Relaxed crystal structures

Tl3BiO3 (P-1), relaxed in r2SCAN+rVV10:
{"group": "P-1", "cell": {"a": 6.642, "b": 6.016, "c": 9.301, "alpha": 80.17, "beta": 102.78, "gamma": 123.61}, "sites": [["Bi", "2i", 0.3331, 0.6437, 0.0132], ["O", "2i", 0.4529, 0.9951, 0.1458], ["O", "2i", 0.1693, 0.3899, 0.2305], ["O", "2i", 0.6442, 0.6455, 0.1274], ["Tl", "2i", 0.8179, 0.0061, 0.3197], ["Tl", "2i", 0.1459, 0.7187, 0.3132], ["Tl", "2i", 0.4979, 0.3509, 0.3481]]}

Tl3LaO3 (C2/m), relaxed in r2SCAN+rVV10:
{"group": "C2/m", "cell": {"a": 6.244, "b": 10.966, "c": 9.238, "beta": 102.83}, "sites": [["Tl", "4i", 0.2064, 0, 0.6777], ["Tl", "8j", 0.2362, 0.343, 0.6755], ["La", "4g", 0, 0.3344, 0], ["O", "4i", 0.4321, 0, 0.1598], ["O", "8j", 0.1389, 0.1945, 0.8393]]}

Co2RuO6 (R-3), relaxed in r2SCAN+rVV10:
{"group": "R-3", "cell": {"a": 4.968, "c": 12.916}, "sites": [["Ru", "3a", 0, 0, 0], ["Co", "6c", 0, 0, 0.3336], ["O", "18f", 0.343, 0.0008, 0.0729]]}

NaBiO3 (P-1), relaxed in r2SCAN+rVV10:
{"group": "P-1", "cell": {"a": 5.488, "b": 5.616, "c": 10.916, "alpha": 94.05, "beta": 97.53, "gamma": 118.82}, "sites": [["Na", "2i", 0.1412, 0.2872, 0.0028], ["Na", "2i", 0.3138, 0.1636, 0.4537], ["Bi", "2i", 0.5709, 0.7684, 0.2463], ["Bi", "2i", 0.9059, 0.4278, 0.2617], ["O", "2i", 0.6533, 0.1251, 0.3629], ["O", "2i", 0.3007, 0.526, 0.366], ["O", "2i", 0.898, 0.754, 0.3667], ["O", "2i", 0.8338, 0.0661, 0.1459], ["O", "2i", 0.1766, 0.6595, 0.1398], ["O", "2i", 0.5823, 0.4484, 0.1394]]}

NaLiBi2O6 (P-1), relaxed in r2SCAN+rVV10:
{"group": "P-1", "cell": {"a": 5.473, "b": 5.604, "c": 10.24, "alpha": 99.58, "beta": 88.24, "gamma": 118.84}, "sites": [["Na", "2i", 0.1446, 0.2852, 0.0011], ["Li", "2i", 0.1824, 0.1697, 0.4219], ["Bi", "2i", 0.4924, 0.7736, 0.2689], ["Bi", "2i", 0.8234, 0.427, 0.2696], ["O", "2i", 0.5143, 0.1389, 0.3741], ["O", "2i", 0.1775, 0.4981, 0.379], ["O", "2i", 0.8177, 0.7838, 0.3838], ["O", "2i", 0.7817, 0.0564, 0.154], ["O", "2i", 0.1366, 0.6604, 0.1471], ["O", "2i", 0.5372, 0.4542, 0.1487]]}

BiRu3O9 (R-3), relaxed in r2SCAN+rVV10:
{"group": "R-3", "cell": {"a": 5.21, "c": 41.981}, "sites": [["Bi", "6c", 0, 0, 0.0617], ["Ru", "6c", 0, 0, 0.3333], ["Ru", "6c", 0, 0, 0.4499], ["Ru", "6c", 0, 0, 0.2166], ["O", "18f", 0.376, 0, 0.0249], ["O", "18f", 0.6317, 0.0002, 0.0891], ["O", "18f", 0.3812, -0.0001, 0.1386]]}

BiRu3O9 (R-3), relaxed in HSE06+D3:
{"group": "R-3", "cell": {"a": 5.163, "c": 42.6}, "sites": [["Bi", "6c", 0, 0, 0.0616], ["Ru", "6c", 0, 0, 0.3333], ["Ru", "6c", 0, 0, 0.4493], ["Ru", "6c", 0, 0, 0.2173], ["O", "18f", 0.3767, 0, 0.0244], ["O", "18f", 0.6359, 0.0002, 0.0892], ["O", "18f", 0.3815, -0.0001, 0.1376]]}

BaBi2Ru8O24 (Cm), relaxed in r2SCAN+rVV10:
{"group": "Cm", "cell": {"a": 5.218, "b": 9.036, "c": 19.675, "beta": 95.03}, "sites": [["Ba", "2a", 0.0016, 0, 0], ["Bi", "2a", 0.0922, 0, 0.2743], ["Bi", "2a", 0.9114, 0, 0.7257], ["Ru", "4b", 0.0484, 0.3333, 0.1418], ["Ru", "4b", 0.9549, 0.3333, 0.8583], ["Ru", "4b", 0.131, 0.3334, 0.3913], ["Ru", "4b", 0.8727, 0.3335, 0.6088], ["O", "2a", 0.6391, 0, 0.087], ["O", "2a", 0.5818, 0, 0.9131], ["O", "4b", 0.2259, 0.1956, 0.087], ["O", "4b", 0.1687, 0.1956, 0.9131], ["O", "2a", 0.435, 0, 0.1943], ["O", "2a", 0.3067, 0, 0.8058], ["O", "4b", 0.8811, 0.1846, 0.1943], ["O", "4b", 0.7529, 0.1846, 0.8058], ["O", "2a", 0.7411, 0, 0.3321], ["O", "2a", 0.5217, 0, 0.6681], ["O", "4b", 0.2964, 0.185, 0.3321], ["O", "4b", 0.0774, 0.185, 0.668], ["O", "2a", 0.5286, 0, 0.4383], ["O", "2a", 0.2388, 0, 0.5617], ["O", "4b", 0.9559, 0.1905, 0.4381], ["O", "4b", 0.6673, 0.1901, 0.5622]]}

Ru2Si2O9 (Cm), relaxed in r2SCAN+rVV10:
{"group": "Cm", "cell": {"a": 5.288, "b": 9.04, "c": 7.044, "beta": 106.02}, "sites": [["Ru", "4b", 0, 0.3386, 0], ["Si", "4b", 0.9782, 0.1693, 0.4182], ["O", "2a", 0.5686, 0, 0.8548], ["O", "4b", 0.1504, 0.1914, 0.8709], ["O", "2a", 0.4614, 0, 0.1666], ["O", "4b", 0.8883, 0.1812, 0.1749], ["O", "2a", 0.0264, 0, 0.4854], ["O", "4b", 0.2473, 0.2608, 0.4981]]}

Ge2Ru2O9 (Cm), relaxed in r2SCAN+rVV10:
{"group": "Cm", "cell": {"a": 5.342, "b": 9.086, "c": 7.14, "beta": 105.6}, "sites": [["Ru", "4b", 0, 0.3384, 0], ["Ge", "4b", 0.9805, 0.1695, 0.4288], ["O", "2a", 0.57, 0, 0.8588], ["O", "4b", 0.1539, 0.1919, 0.8728], ["O", "2a", 0.461, 0, 0.1624], ["O", "4b", 0.8827, 0.1827, 0.171], ["O", "2a", 0.1229, 0, 0.4996], ["O", "4b", 0.2106, 0.3056, 0.5164]]}

YRu3O9 (Cmc21), relaxed in r2SCAN+rVV10:
{"group": "Cmc2_1", "cell": {"a": 8.956, "b": 5.172, "c": 27.773}, "sites": [["Y", "4a", 0, 0.1666, 0.0875], ["Y", "4a", 0, 0.1666, 0.905], ["Ru", "8b", 0.3333, 0.1666, -0.0037], ["Ru", "8b", 0.3334, 0.1667, 0.169], ["Ru", "8b", 0.3335, 0.1667, 0.8235], ["O", "4a", 0, 0.5309, 0.0336], ["O", "8b", 0.1822, 0.9844, 0.0336], ["O", "4a", 0, 0.8024, 0.959], ["O", "8b", 0.1822, 0.3488, 0.959], ["O", "4a", 0, 0.801, 0.1276], ["O", "8b", 0.1827, 0.3495, 0.1276], ["O", "4a", 0, 0.5324, 0.865], ["O", "8b", 0.1827, 0.9837, 0.865], ["O", "4a", 0, 0.5462, 0.2027], ["O", "8b", 0.1892, 0.9775, 0.2026], ["O", "4a", 0, 0.7874, 0.7898], ["O", "8b", 0.189, 0.3553, 0.7901]]}

BaBi2Ru8O24 (R-3), relaxed in r2SCAN+rVV10:
{"group": "R-3", "cell": {"a": 5.218, "c": 58.633}, "sites": [["Ba", "3a", 0, 0, 0], ["Bi", "6c", 0, 0, 0.0918], ["Ru", "6c", 0, 0, 0.3808], ["Ru", "6c", 0, 0, 0.2858], ["Ru", "6c", 0, 0, 0.4642], ["Ru", "6c", 0, 0, 0.2024], ["O", "18f", 0.6083, 0, 0.0292], ["O", "18f", 0.3691, 0, 0.065], ["O", "18f", 0.6299, 0.0002, 0.1111], ["O", "18f", 0.381, -0.0001, 0.1465]]}

BaBi2Ru8O24 (P21/m), relaxed in r2SCAN+rVV10:
{"group": "P2_1/m", "cell": {"a": 5.216, "b": 9.049, "c": 19.846, "beta": 89.96}, "sites": [["Ba", "2e", 0.2472, 0.25, -0.0014], ["Bi", "2e", 0.2503, 0.25, 0.254], ["Bi", "2e", 0.2535, 0.25, 0.5009], ["Ru", "4f", 0.2531, 0.5858, 0.1424], ["Ru", "4f", 0.7465, 0.0807, 0.1383], ["Ru", "4f", 0.2491, 0.5849, 0.3771], ["Ru", "4f", 0.7516, 0.0818, 0.3789], ["O", "2e", 0.8624, 0.25, 0.0864], ["O", "4f", 0.4454, 0.4462, 0.0852], ["O", "2e", 0.3548, 0.75, 0.0861], ["O", "4f", 0.9475, 0.9463, 0.0864], ["O", "2e", 0.6064, 0.25, 0.1917], ["O", "4f", 0.0684, 0.4285, 0.1933], ["O", "2e", 0.1335, 0.75, 0.1916], ["O", "4f", 0.5635, 0.94, 0.1902], ["O", "2e", 0.8711, 0.25, 0.3274], ["O", "4f", 0.4396, 0.4384, 0.3272], ["O", "2e", 0.3649, 0.75, 0.3291], ["O", "4f", 0.9413, 0.9427, 0.3297], ["O", "2e", 0.6163, 0.25, 0.4329], ["O", "4f", 0.065, 0.4345, 0.433], ["O", "2e", 0.1261, 0.75, 0.4335], ["O", "4f", 0.5641, 0.9365, 0.4334]]}
